Relaxed point defects in Y2La4O6P3Cu3 (Cmcm)

Each is one defect in a periodic cell, named by the atoms that it adds and removes. Nearby atoms may have rearranged, and its site needn't be the most stable one. Unless it was free, the lattice is the bulk crystal's, which may come from another functional.

One interstitial Y atom (Cu18La24O36P18Y13, charge +2, atomic moments summing to 0.7 μB), loosely relaxed in r2SCAN:
109
Lattice="-11.927 0 0 -5.9635 10.3383 0 0 0 -14.9393" pbc="T T T"
Y -13.759 3.437 -14.926
O -5.978 1.055 -14.073
O -3.926 4.602 -14.084
O -13.823 8.126 -14.068
O -10.065 1.208 -14.037
O -1.769 1.338 -14.021
O -7.877 4.645 -14.043
O -5.942 7.937 -14.037
O -10.03 8.073 -14.049
O -12.027 4.293 -13.786
Y -5.949 5.74 -13.493
Y -11.92 9.205 -13.501
La -7.968 2.296 -13.405
La -10.01 5.699 -13.414
La -15.911 9.199 -13.405
La -7.935 9.194 -13.402
La -4.125 2.229 -13.252
La -13.903 5.908 -13.209
Y -11.761 2.183 -12.989
P -5.984 3.47 -11.224
Cu -11.936 4.588 -11.166
Cu -7.941 4.619 -11.196
Cu -4.016 4.609 -11.169
P -11.919 6.931 -11.168
P -7.948 6.88 -11.217
P -4.011 6.888 -11.171
Cu -9.952 8.042 -11.213
Cu -5.984 8.002 -11.202
P -13.899 10.325 -11.175
P -9.972 10.309 -11.22
P -5.965 10.319 -11.155
Cu -5.987 1.122 -11.135
Cu -1.997 1.137 -11.137
P -9.932 3.44 -11.135
P -1.997 3.43 -11.133
Cu -13.908 8.07 -11.103
Cu -9.931 1.132 -11.024
La -7.926 2.304 -8.974
La -3.998 2.296 -8.977
La -13.906 5.735 -8.976
La -9.958 5.745 -8.978
La -15.933 9.166 -8.971
La -7.947 9.167 -8.983
Y -11.94 2.319 -8.886
Y -5.974 5.765 -8.894
Y -11.938 9.197 -8.902
O -10.023 1.199 -8.376
O -1.914 1.195 -8.359
O -13.836 8.092 -8.35
O -5.962 1.048 -8.349
O -11.929 4.507 -8.326
O -4.076 4.645 -8.349
O -7.866 4.661 -8.345
O -5.983 7.94 -8.326
O -10.031 8.095 -8.346
O -7.862 2.233 -6.574
O -4.081 2.24 -6.568
O -11.923 2.382 -6.602
O -13.839 5.7 -6.566
O -5.96 5.838 -6.575
O -15.996 9.132 -6.573
O -7.873 9.139 -6.568
O -11.942 9.287 -6.593
O -10.033 5.692 -6.54
Y -5.971 1.123 -6.025
Y -11.943 4.564 -6.037
Y -5.97 8.026 -6.013
La -9.953 1.145 -5.938
La -1.972 1.161 -5.945
La -7.924 4.59 -5.945
La -3.993 4.596 -5.937
La -13.91 8.06 -5.937
La -9.963 8.066 -5.949
Cu -9.924 5.757 -3.907
Cu -4.005 2.278 -3.761
P -9.932 3.45 -3.784
P -1.995 3.458 -3.807
Cu -13.917 5.753 -3.781
Cu -5.974 5.764 -3.779
P -11.927 6.912 -3.76
Cu -7.935 9.157 -3.819
P -5.952 10.3 -3.756
P -7.946 0.009 -3.699
P -4.008 0.001 -3.736
Cu -11.929 2.301 -3.732
Cu -7.93 2.273 -3.72
P -5.978 3.418 -3.701
P -7.929 6.899 -3.747
P -4.006 6.919 -3.71
Cu -15.908 9.184 -3.709
Cu -11.937 9.228 -3.716
Y -11.761 4.708 -1.934
La -1.971 0.971 -1.711
La -4.119 4.667 -1.66
La -9.998 1.201 -1.508
La -7.961 4.592 -1.516
La -13.895 8.033 -1.518
La -9.945 8.026 -1.52
Y -5.937 1.151 -1.429
Y -5.944 8.022 -1.418
O -12.033 2.603 -1.134
O -7.875 2.239 -0.878
O -13.703 5.524 -0.908
O -10.061 5.681 -0.891
O -7.85 9.096 -0.859
O -15.991 9.155 -0.879
O -11.916 9.295 -0.878
O -3.91 2.303 -0.825
O -5.983 5.838 -0.848

O in place of one P atom (Cu18La24O37P17Y12, charge +1), loosely relaxed in r2SCAN:
108
Lattice="-11.927 0 0 -5.9635 10.3383 0 0 0 -14.9393" pbc="T T T"
O -5.856 1.11 -14.098
O -10.072 1.227 -14.052
O -1.897 1.196 -14.059
O -11.914 4.506 -14.077
O -13.826 7.973 -14.08
O -5.956 7.955 -14.052
O -7.864 4.66 -14.047
O -4.067 4.652 -14.05
O -10.02 8.097 -14.047
Y -11.957 2.332 -13.56
Y -5.972 5.77 -13.524
Y -12.039 9.268 -13.49
La -7.929 2.159 -13.375
La -3.957 2.313 -13.446
La -13.899 5.704 -13.447
La -9.935 5.76 -13.435
La -15.793 9.245 -13.374
La -7.937 9.165 -13.434
O -13.757 10.27 -12.373
Cu -5.87 1.184 -11.251
Cu -1.984 1.154 -11.185
Cu -10.338 1.378 -11.17
P -13.892 3.433 -11.173
P -9.911 3.503 -11.178
P -5.993 3.456 -11.174
Cu -11.929 4.585 -11.188
Cu -7.918 4.626 -11.239
Cu -3.99 4.599 -11.193
P -11.899 6.942 -11.157
P -7.925 6.877 -11.176
P -4.006 6.907 -11.17
Cu -13.903 7.915 -11.242
Cu -9.925 8.031 -11.233
Cu -5.976 7.994 -11.232
P -9.975 10.286 -11.153
P -5.999 10.281 -11.176
La -4.012 2.283 -8.987
La -7.95 2.357 -8.951
La -9.943 5.742 -8.96
La -13.904 5.755 -8.987
La -7.94 9.172 -8.961
Y -5.966 5.753 -8.877
La -15.979 9.172 -8.95
Y -11.965 2.33 -8.842
Y -11.836 9.151 -8.827
O -6.053 1 -8.389
O -10.007 1.195 -8.367
O -13.829 8.203 -8.4
O -1.917 1.204 -8.329
O -11.939 4.51 -8.318
O -7.859 4.627 -8.321
O -4.06 4.645 -8.349
O -5.947 7.946 -8.311
O -9.984 8.066 -8.291
O -4.114 2.224 -6.597
O -7.866 2.253 -6.58
O -11.925 2.389 -6.574
O -13.83 5.73 -6.593
O -10.027 5.673 -6.558
O -5.966 5.833 -6.581
O -16.002 9.133 -6.579
O -7.849 9.132 -6.556
O -11.892 9.267 -6.569
Y -5.982 1.118 -6.005
Y -11.933 4.587 -5.998
Y -5.961 8.014 -5.972
La -1.992 1.145 -5.912
La -9.952 1.155 -5.912
La -7.938 4.601 -5.887
La -3.989 4.599 -5.924
La -9.925 8.023 -5.869
La -13.898 8.057 -5.921
P -7.932 0.008 -3.759
P -13.897 3.456 -3.772
P -3.996 0.008 -3.718
Cu -11.923 2.313 -3.735
Cu -7.932 2.283 -3.719
Cu -3.989 2.285 -3.734
P -5.963 3.421 -3.729
P -9.957 3.453 -3.719
Cu -13.898 5.734 -3.741
Cu -9.947 5.729 -3.698
Cu -5.957 5.758 -3.707
P -11.926 6.868 -3.729
P -7.927 6.897 -3.714
P -3.994 6.904 -3.741
Cu -15.912 9.177 -3.731
Cu -11.925 9.205 -3.722
Cu -7.93 9.174 -3.7
P -5.959 10.314 -3.731
La -1.97 1.149 -1.553
La -3.985 4.603 -1.552
La -9.954 1.154 -1.537
Y -11.914 4.583 -1.473
La -7.931 4.576 -1.504
La -13.904 8.024 -1.533
La -9.965 8.056 -1.507
Y -5.939 1.148 -1.448
Y -5.94 8.036 -1.41
O -7.862 2.203 -0.867
O -4.021 2.271 -0.921
O -11.941 2.404 -0.903
O -13.825 5.646 -0.916
O -10.021 5.693 -0.899
O -5.959 5.842 -0.88
O -7.859 9.135 -0.894
O -15.96 9.154 -0.863
O -11.969 9.307 -0.873

O in place of one La atom (Cu18La23O37P18Y12, charge -3), loosely relaxed in r2SCAN:
108
Lattice="-11.927 0 0 -5.9635 10.3383 0 0 0 -14.9393" pbc="T T T"
O -7.937 6.24 -14.447
O -5.733 0.908 -14.138
O -10.326 1.031 -14.108
O -11.987 4.463 -14.052
O -5.825 7.994 -14.062
O -13.812 8.057 -14.053
O -1.946 1.131 -14.033
O -4.038 4.647 -14.038
O -7.842 4.778 -14.038
O -10.099 8.075 -14.034
Y -11.98 2.263 -13.486
Y -5.887 5.832 -13.474
Y -11.944 9.21 -13.493
La -4.067 2.269 -13.405
La -13.915 5.718 -13.386
La -10.029 5.697 -13.367
La -7.938 9.077 -13.407
La -15.849 9.25 -13.397
Cu -6.014 1.137 -11.265
Cu -9.928 1.161 -11.261
Cu -7.954 4.548 -11.285
P -11.925 0.003 -11.166
Cu -1.993 1.119 -11.224
P -1.989 3.402 -11.177
Cu -11.954 4.536 -11.163
Cu -4.004 4.579 -11.18
P -11.938 6.876 -11.177
P -3.993 6.859 -11.19
Cu -13.9 8.028 -11.172
Cu -9.962 8.019 -11.184
Cu -5.967 8.006 -11.184
P -9.981 10.301 -11.194
P -9.98 3.418 -11.137
P -5.97 3.46 -11.113
P -7.93 6.841 -11.143
P -13.894 10.293 -11.101
La -7.95 2.277 -9.062
La -4.011 2.259 -9.018
La -13.914 5.706 -8.986
La -9.941 5.688 -9.005
La -15.909 9.181 -9.018
La -7.947 9.159 -9.01
Y -11.913 2.287 -8.918
Y -5.984 5.712 -8.924
Y -11.946 9.201 -8.92
O -5.953 1.028 -8.316
O -10.045 1.165 -8.32
O -1.89 1.168 -8.34
O -11.942 4.477 -8.316
O -7.872 4.638 -8.313
O -4.056 4.625 -8.329
O -5.971 7.916 -8.343
O -13.819 8.045 -8.329
O -10.033 8.069 -8.348
O -7.869 2.211 -6.62
O -4.053 2.201 -6.581
O -11.928 2.364 -6.586
O -13.825 5.656 -6.566
O -10.031 5.667 -6.577
O -5.967 5.814 -6.596
O -15.994 9.105 -6.593
O -7.862 9.101 -6.577
O -11.919 9.26 -6.593
Y -5.98 1.117 -6.019
Y -11.92 4.547 -6.015
Y -5.951 7.994 -6.038
La -9.929 1.13 -5.917
La -1.962 1.122 -5.936
La -7.93 4.537 -5.924
La -4 4.562 -5.935
La -13.896 8.027 -5.928
La -9.958 8.014 -5.939
P -13.891 3.417 -3.758
P -9.956 3.421 -3.763
P -5.947 3.407 -3.8
Cu -13.891 5.7 -3.773
P -11.92 6.84 -3.756
P -3.985 6.879 -3.784
P -13.889 10.314 -3.792
Cu -3.983 2.245 -3.73
Cu -11.918 2.275 -3.713
Cu -9.95 5.694 -3.731
Cu -5.95 5.738 -3.738
P -7.93 6.866 -3.727
Cu -7.925 9.139 -3.716
Cu -15.907 9.158 -3.711
Cu -11.914 9.174 -3.71
P -9.946 10.304 -3.717
P -5.956 10.285 -3.714
Cu -7.917 2.258 -3.564
La -1.985 1.093 -1.504
Y -11.975 4.534 -1.455
La -7.928 4.593 -1.536
La -3.952 4.565 -1.545
La -13.892 8.003 -1.54
La -9.946 7.955 -1.487
Y -5.944 1.1 -1.39
La -9.93 1.164 -1.442
Y -5.917 7.992 -1.418
O -7.831 2.254 -1.183
O -4.033 2.26 -0.928
O -12.002 2.385 -0.9
O -10.136 5.588 -0.926
O -13.833 5.673 -0.889
O -5.806 5.805 -0.94
O -15.924 9.1 -0.947
O -7.853 9.066 -0.865
O -11.945 9.2 -0.94

O in place of one La atom (Cu18La23O37P18Y12, charge -5), loosely relaxed in r2SCAN:
108
Lattice="-11.927 0 0 -5.9635 10.3383 0 0 0 -14.9393" pbc="T T T"
O -5.639 0.878 -14.135
O -7.821 5.167 -14.077
O -10.467 0.889 -14.04
O -1.974 1.167 -13.969
O -12.049 4.536 -13.983
O -4.028 4.647 -14.032
O -5.904 7.965 -14.027
O -13.771 8.07 -14.032
O -9.983 8.134 -13.99
Y -11.956 2.319 -13.514
La -9.929 5.625 -13.455
Y -5.904 5.809 -13.482
Y -11.885 9.195 -13.481
La -4.049 2.294 -13.389
La -13.913 5.753 -13.387
La -15.857 9.183 -13.383
La -7.91 9.166 -13.381
Cu -9.917 1.169 -11.271
Cu -5.998 1.15 -11.254
Cu -7.936 4.563 -11.265
Cu -1.969 1.15 -11.202
P -13.892 3.431 -11.153
Cu -11.925 4.565 -11.18
Cu -3.986 4.6 -11.161
P -11.909 6.896 -11.166
Cu -13.876 8.046 -11.156
Cu -9.937 8.034 -11.213
Cu -5.954 8.017 -11.163
P -11.909 0.016 -11.105
P -9.961 3.426 -11.119
P -5.952 3.475 -11.113
P -7.917 6.863 -11.125
P -3.975 6.878 -11.148
P -13.882 10.312 -11.106
P -9.963 10.324 -11.15
La -7.932 2.298 -9.056
La -4 2.286 -9.008
La -13.881 5.731 -8.985
La -9.93 5.719 -9.012
La -15.902 9.205 -9.002
La -7.929 9.181 -8.999
Y -11.892 2.302 -8.913
Y -5.967 5.735 -8.915
Y -11.922 9.214 -8.916
O -5.942 1.046 -8.318
O -10.014 1.189 -8.312
O -1.88 1.199 -8.331
O -11.92 4.493 -8.312
O -7.854 4.659 -8.315
O -4.035 4.65 -8.325
O -5.958 7.935 -8.327
O -13.804 8.076 -8.326
O -10.012 8.093 -8.334
O -7.849 2.241 -6.632
O -4.039 2.231 -6.59
O -11.91 2.384 -6.595
O -13.804 5.68 -6.583
O -10.011 5.692 -6.596
O -5.943 5.838 -6.6
O -15.986 9.122 -6.591
O -7.838 9.13 -6.572
O -11.903 9.281 -6.6
Y -5.968 1.142 -6.016
Y -11.895 4.57 -6.007
Y -5.935 8.01 -6.017
La -9.903 1.156 -5.902
La -1.939 1.156 -5.932
La -7.912 4.566 -5.908
La -3.973 4.596 -5.921
La -13.886 8.043 -5.923
La -9.935 8.026 -5.935
P -3.975 0.01 -3.759
Cu -3.965 2.289 -3.759
P -13.869 3.446 -3.796
P -5.93 3.437 -3.841
P -9.936 3.452 -3.807
P -15.898 6.902 -3.766
P -11.896 6.868 -3.815
Cu -11.903 9.199 -3.761
Cu -7.9 9.175 -3.759
P -13.875 10.331 -3.837
Cu -11.893 2.308 -3.696
Cu -13.86 5.722 -3.726
Cu -9.922 5.725 -3.697
Cu -5.946 5.756 -3.684
P -7.911 6.893 -3.744
Cu -15.887 9.19 -3.68
P -17.857 10.322 -3.727
Cu -7.89 2.273 -3.561
La -2.002 1.112 -1.517
La -3.945 4.608 -1.534
La -13.868 8.011 -1.529
La -9.906 8.101 -1.524
Y -5.845 1.072 -1.417
Y -5.888 8.026 -1.413
La -9.895 1.358 -1.298
O -7.652 2.144 -1.252
Y -11.757 4.491 -1.332
La -8.042 4.484 -1.347
O -4.009 2.307 -0.925
O -12.203 2.358 -0.869
O -13.815 5.688 -0.896
O -5.811 5.872 -0.899
O -10.151 5.983 -0.918
O -15.897 9.04 -0.898
O -7.796 9.122 -0.854
O -11.928 9.202 -0.917
O -9.902 3.491 -0.4

O in place of one Y atom (Cu18La24O37P18Y11, charge -3), loosely relaxed in r2SCAN:
108
Lattice="-11.927 0 0 -5.9635 10.3383 0 0 0 -14.9393" pbc="T T T"
O -3.334 0.339 -14.501
O -11.921 4.856 -14.175
O -9.666 0.994 -14.137
O -2.077 1.089 -14.097
O -6.017 1.112 -14.048
O -7.828 4.667 -14.047
O -4.059 4.702 -14.033
O -5.908 7.917 -14.042
O -10.007 7.994 -14.026
O -13.751 8.12 -14.034
Y -5.948 5.762 -13.473
Y -11.849 9.244 -13.501
La -7.97 2.306 -13.393
La -4.036 2.358 -13.382
La -13.854 5.735 -13.401
La -9.965 5.681 -13.404
La -7.903 9.1 -13.367
La -15.871 9.204 -13.39
P -7.916 0.002 -11.157
Cu -5.95 1.139 -11.18
Cu -9.97 1.174 -11.208
Cu -1.946 1.175 -11.235
P -5.951 3.481 -11.174
Cu -11.922 4.542 -11.215
P -11.905 6.904 -11.162
P -7.909 6.88 -11.163
Cu -13.868 8.063 -11.187
Cu -9.941 8.052 -11.185
P -11.917 0 -11.117
P -13.911 3.45 -11.123
P -9.927 3.448 -11.072
Cu -7.925 4.611 -11.145
Cu -3.983 4.626 -11.147
P -15.893 6.893 -11.149
Cu -5.938 8.019 -11.145
P -9.937 10.335 -11.148
La -7.937 2.305 -9.001
La -3.959 2.307 -8.998
La -13.872 5.741 -9.002
La -9.949 5.74 -9.004
La -15.902 9.212 -8.999
La -7.913 9.209 -9.002
Y -11.911 2.32 -8.949
Y -5.946 5.775 -8.883
Y -11.909 9.217 -8.905
O -5.94 1.059 -8.325
O -10.001 1.206 -8.32
O -1.89 1.21 -8.326
O -11.913 4.513 -8.315
O -7.831 4.67 -8.324
O -4.051 4.668 -8.321
O -5.943 7.954 -8.31
O -13.796 8.112 -8.327
O -10.014 8.115 -8.33
O -7.842 2.248 -6.585
O -4.043 2.25 -6.578
O -11.902 2.404 -6.624
O -13.798 5.717 -6.574
O -10.019 5.712 -6.582
O -5.939 5.862 -6.57
O -15.962 9.146 -6.574
O -7.849 9.154 -6.574
O -11.903 9.304 -6.569
Y -5.943 1.156 -6.025
Y -11.902 4.57 -6.012
Y -5.94 8.05 -6.012
La -9.948 1.185 -5.916
La -1.923 1.187 -5.925
La -7.925 4.608 -5.931
La -3.959 4.613 -5.929
La -13.877 8.063 -5.928
La -9.928 8.056 -5.932
P -5.945 3.448 -3.792
P -13.889 3.484 -3.804
P -9.924 3.478 -3.802
Cu -5.935 5.784 -3.776
P -15.896 6.931 -3.762
P -7.909 6.919 -3.774
P -17.862 10.336 -3.769
P -7.904 0.03 -3.72
P -3.967 0.032 -3.719
Cu -7.91 2.303 -3.716
Cu -3.972 2.31 -3.744
Cu -13.868 5.764 -3.729
Cu -9.925 5.753 -3.713
P -11.894 6.901 -3.709
Cu -15.883 9.205 -3.716
Cu -11.891 9.232 -3.712
Cu -7.903 9.195 -3.734
Cu -11.901 2.347 -3.577
La -1.985 1.156 -1.569
La -9.946 1.174 -1.467
La -7.899 4.613 -1.54
La -3.979 4.655 -1.544
Y -5.892 8.006 -1.456
La -13.856 8.078 -1.506
La -9.876 8.079 -1.486
Y -5.925 1.187 -1.408
Y -11.91 4.639 -1.418
O -11.946 2.429 -1.228
O -4.119 2.429 -0.957
O -9.925 5.699 -0.957
O -7.82 2.316 -0.941
O -13.874 5.742 -0.941
O -5.953 5.846 -0.879
O -7.73 9.043 -0.947
O -15.955 9.091 -0.912
O -11.86 9.323 -0.853

O in place of one Y atom (Cu18La24O37P18Y11, charge -5), loosely relaxed in r2SCAN:
108
Lattice="-11.927 0 0 -5.9635 10.3383 0 0 0 -14.9393" pbc="T T T"
O -11.925 4.93 -14.163
O -9.472 0.96 -14.084
O -2.445 0.963 -14.07
O -5.96 1.082 -14.025
O -7.859 4.701 -14.026
O -4.07 4.705 -14.032
O -5.961 7.848 -13.98
O -13.77 8.077 -13.988
O -10.079 8.079 -13.986
Y -5.966 5.745 -13.47
Y -11.93 9.23 -13.471
La -7.903 2.343 -13.383
La -4.019 2.349 -13.385
La -13.881 5.745 -13.393
La -9.972 5.748 -13.393
La -15.969 9.225 -13.446
La -7.881 9.221 -13.449
Cu -9.975 1.19 -11.21
Cu -5.965 1.154 -11.158
Cu -1.956 1.194 -11.228
Cu -11.934 4.559 -11.207
Cu -5.968 8.039 -11.156
Cu -13.902 8.075 -11.196
Cu -9.958 8.075 -11.198
P -11.927 0.022 -11.086
P -7.931 0.01 -11.124
P -3.992 0.012 -11.122
P -13.921 3.465 -11.096
P -9.939 3.464 -11.079
P -5.965 3.5 -11.128
Cu -7.941 4.634 -11.131
Cu -3.997 4.636 -11.132
P -11.927 6.921 -11.131
P -7.935 6.906 -11.13
P -3.992 6.908 -11.132
La -7.956 2.314 -8.99
La -3.974 2.312 -8.988
La -13.898 5.75 -8.995
La -9.966 5.752 -8.994
La -15.924 9.222 -8.998
La -7.938 9.222 -9.001
Y -11.93 2.325 -8.938
Y -5.97 5.789 -8.879
Y -11.93 9.228 -8.9
O -5.961 1.067 -8.315
O -10.014 1.219 -8.311
O -1.909 1.224 -8.311
O -11.932 4.518 -8.312
O -7.855 4.676 -8.316
O -4.072 4.676 -8.314
O -5.963 7.964 -8.302
O -13.816 8.118 -8.322
O -10.039 8.12 -8.318
O -7.848 2.254 -6.584
O -4.078 2.261 -6.582
O -11.924 2.4 -6.628
O -13.819 5.719 -6.585
O -10.038 5.72 -6.584
O -5.963 5.861 -6.581
O -15.986 9.156 -6.585
O -7.865 9.157 -6.588
O -11.929 9.31 -6.566
Y -5.957 1.157 -6.007
Y -11.923 4.562 -6.004
Y -5.96 8.05 -6
La -9.963 1.19 -5.896
La -1.954 1.189 -5.897
La -7.94 4.611 -5.919
La -3.984 4.617 -5.913
La -13.914 8.069 -5.93
La -9.935 8.076 -5.926
P -5.964 3.448 -3.772
P -13.91 3.478 -3.838
P -9.94 3.476 -3.84
Cu -9.944 5.746 -3.762
Cu -13.902 5.75 -3.758
P -15.917 6.926 -3.805
P -11.924 6.883 -3.766
P -7.936 6.924 -3.816
Cu -11.921 9.237 -3.753
P -5.962 10.328 -3.808
P -7.939 0.032 -3.727
P -3.985 0.035 -3.729
Cu -7.939 2.301 -3.679
Cu -3.978 2.303 -3.681
Cu -5.959 5.799 -3.729
Cu -15.911 9.198 -3.697
Cu -7.934 9.2 -3.696
Cu -11.921 2.349 -3.557
La -7.914 4.638 -1.528
La -4.02 4.644 -1.529
La -13.839 8.038 -1.517
La -10.01 8.042 -1.52
Y -5.958 1.19 -1.414
Y -11.921 4.713 -1.435
La -10.113 1.089 -1.343
La -1.821 1.087 -1.338
O -11.93 2.603 -1.281
Y -5.961 8.207 -1.327
O -7.766 2.376 -0.908
O -4.146 2.372 -0.911
O -13.909 5.707 -0.94
O -9.941 5.715 -0.938
O -5.971 5.865 -0.88
O -15.797 8.89 -0.918
O -8.054 8.895 -0.922
O -11.924 9.344 -0.839
O -5.961 10.299 -0.37

O in place of one Cu atom (Cu17La24O37P18Y12, charge +1), loosely relaxed in r2SCAN:
108
Lattice="-11.927 0 0 -5.9635 10.3383 0 0 0 -14.9393" pbc="T T T"
O -10.008 1.206 -14.074
O -1.909 1.201 -14.074
O -11.926 4.506 -14.083
O -4.047 4.665 -14.066
O -5.933 7.954 -14.068
O -13.81 8.104 -14.068
O -5.984 1.069 -14.049
O -7.83 4.65 -14.04
O -10.012 8.058 -14.027
Y -11.931 2.31 -13.576
La -13.884 5.751 -13.464
Y -5.962 5.76 -13.509
La -15.893 9.197 -13.462
Y -11.912 9.201 -13.526
La -3.991 2.305 -13.445
La -7.928 2.352 -13.367
La -7.925 9.179 -13.441
La -9.876 5.678 -13.305
P -11.923 0.034 -11.208
Cu -9.96 1.081 -11.204
Cu -5.951 1.138 -11.206
Cu -1.999 1.156 -11.208
P -10.294 3.256 -11.208
P -5.862 3.438 -11.206
P -2.02 3.425 -11.206
O -8.969 4.254 -11.182
Cu -12.07 4.576 -11.204
Cu -4.015 4.647 -11.206
P -15.861 6.916 -11.208
P -11.912 6.897 -11.204
P -7.895 7.032 -11.207
Cu -5.932 8.025 -11.207
Cu -13.883 8.061 -11.207
Cu -9.965 8.074 -11.207
P -13.868 10.332 -11.204
P -9.94 10.333 -11.209
La -7.932 2.364 -9.052
La -9.873 5.678 -9.105
La -3.99 2.3 -8.972
La -13.886 5.754 -8.95
La -15.894 9.196 -8.954
La -7.93 9.181 -8.974
Y -5.956 5.763 -8.904
Y -11.911 9.204 -8.887
Y -11.931 2.31 -8.84
O -5.987 1.073 -8.366
O -7.822 4.657 -8.366
O -10.012 8.059 -8.386
O -10.009 1.206 -8.343
O -1.909 1.2 -8.34
O -11.927 4.506 -8.331
O -4.045 4.661 -8.347
O -5.936 7.957 -8.344
O -13.811 8.106 -8.345
O -7.854 2.26 -6.62
O -4.07 2.25 -6.573
O -11.919 2.394 -6.568
O -13.812 5.7 -6.563
O -9.994 5.671 -6.626
O -5.95 5.847 -6.597
O -15.971 9.14 -6.565
O -7.851 9.122 -6.575
O -11.9 9.291 -6.602
Y -5.962 1.14 -6.035
Y -11.895 4.591 -6.027
La -9.933 8.017 -5.96
Y -5.943 8.024 -6.01
La -1.976 1.144 -5.914
La -9.928 1.166 -5.929
La -7.925 4.601 -5.942
La -3.978 4.608 -5.917
La -13.88 8.047 -5.918
P -7.909 0.019 -3.74
P -3.981 0.003 -3.735
Cu -11.911 2.317 -3.738
Cu -7.915 2.295 -3.739
Cu -3.98 2.28 -3.738
P -5.952 3.428 -3.741
P -13.889 3.456 -3.738
P -9.946 3.46 -3.737
Cu -13.876 5.734 -3.739
Cu -9.929 5.731 -3.738
Cu -5.946 5.762 -3.738
P -15.91 6.909 -3.735
P -11.903 6.87 -3.737
P -7.922 6.9 -3.736
Cu -15.893 9.187 -3.739
Cu -11.898 9.205 -3.738
Cu -7.92 9.172 -3.738
P -17.877 10.318 -3.74
La -1.971 1.144 -1.56
La -3.979 4.602 -1.555
La -13.877 8.05 -1.556
La -9.929 1.163 -1.549
La -7.921 4.601 -1.53
La -9.934 8.016 -1.513
Y -5.944 8.027 -1.463
Y -5.963 1.142 -1.441
Y -11.896 4.593 -1.446
O -4.068 2.245 -0.904
O -7.856 2.26 -0.856
O -11.917 2.395 -0.907
O -13.814 5.702 -0.912
O -5.951 5.846 -0.877
O -15.97 9.138 -0.911
O -7.854 9.121 -0.9
O -11.898 9.291 -0.873
O -9.992 5.669 -0.848

O in place of one Cu atom (Cu17La24O37P18Y12, charge -1), loosely relaxed in r2SCAN:
108
Lattice="-11.927 0 0 -5.9635 10.3383 0 0 0 -14.9393" pbc="T T T"
O -11.795 4.573 -14.162
O -1.852 1.135 -14.09
O -9.978 1.196 -14.08
O -5.948 7.949 -14.053
O -13.807 8.131 -14.055
O -5.911 1.081 -14.032
O -7.835 4.66 -14.04
O -4.045 4.67 -14.03
O -10.016 8.108 -14.037
Y -11.892 2.37 -13.561
Y -5.939 5.764 -13.471
Y -11.906 9.225 -13.471
La -7.916 2.306 -13.39
La -3.876 2.337 -13.353
La -13.83 5.727 -13.381
La -9.946 5.739 -13.365
La -15.899 9.196 -13.404
La -7.927 9.196 -13.392
O -13.583 3.477 -12.558
P -11.934 0.043 -11.202
P -7.941 0.013 -11.201
Cu -5.964 1.146 -11.219
Cu -9.958 1.171 -11.217
P -9.993 3.436 -11.212
P -5.986 3.479 -11.19
Cu -7.961 4.599 -11.194
P -11.949 6.948 -11.192
P -7.927 6.882 -11.176
P -3.987 6.899 -11.203
Cu -9.956 8.047 -11.193
Cu -5.965 8.036 -11.193
Cu -13.906 8.092 -11.21
P -9.977 10.311 -11.176
Cu -4.043 4.628 -11.053
Cu -2.015 1.093 -11.007
P -2.099 3.382 -10.949
La -10.004 5.705 -9.061
La -7.964 2.304 -9.018
La -4.04 2.266 -8.973
La -13.872 5.766 -9.018
La -7.947 9.149 -8.979
La -15.912 9.197 -9.002
Y -11.923 2.342 -8.933
Y -5.98 5.767 -8.898
Y -11.925 9.204 -8.932
O -4.064 4.649 -8.36
O -7.868 4.652 -8.353
O -5.984 1.054 -8.329
O -10.027 1.203 -8.348
O -1.901 1.185 -8.349
O -11.929 4.507 -8.327
O -5.955 7.949 -8.327
O -13.823 8.12 -8.344
O -10.033 8.082 -8.349
O -4.072 2.24 -6.561
O -7.863 2.252 -6.574
O -11.923 2.395 -6.593
O -13.817 5.705 -6.578
O -10.031 5.685 -6.59
O -5.957 5.835 -6.585
O -15.988 9.143 -6.575
O -7.857 9.127 -6.568
O -11.914 9.285 -6.583
Y -5.97 1.128 -6.01
Y -11.919 4.58 -6.028
Y -5.95 8.023 -6.012
La -9.945 1.161 -5.935
La -1.962 1.154 -5.938
La -7.942 4.604 -5.943
La -3.971 4.607 -5.94
La -9.949 8.032 -5.939
La -13.891 8.055 -5.934
P -7.914 0.017 -3.737
P -3.975 0.018 -3.724
Cu -11.904 2.324 -3.728
Cu -7.909 2.297 -3.727
Cu -3.968 2.294 -3.736
P -5.94 3.434 -3.725
P -13.88 3.463 -3.747
P -9.935 3.464 -3.731
Cu -13.878 5.741 -3.734
Cu -9.928 5.742 -3.723
Cu -5.936 5.764 -3.733
P -15.901 6.908 -3.731
P -11.908 6.881 -3.724
P -7.909 6.905 -3.746
Cu -15.896 9.184 -3.728
Cu -11.903 9.217 -3.72
Cu -7.916 9.183 -3.74
P -17.872 10.324 -3.735
La -1.95 1.148 -1.532
La -9.912 1.157 -1.535
Y -11.871 4.616 -1.465
La -7.908 4.615 -1.517
La -3.95 4.609 -1.508
La -13.875 8.059 -1.515
La -9.924 8.054 -1.516
Y -5.916 1.156 -1.398
Y -5.944 8.022 -1.432
O -7.825 2.255 -0.883
O -4.015 2.268 -0.857
O -11.9 2.412 -0.909
O -13.795 5.708 -0.877
O -9.955 5.73 -0.916
O -5.931 5.841 -0.865
O -15.979 9.135 -0.892
O -7.841 9.12 -0.892
O -11.903 9.309 -0.866
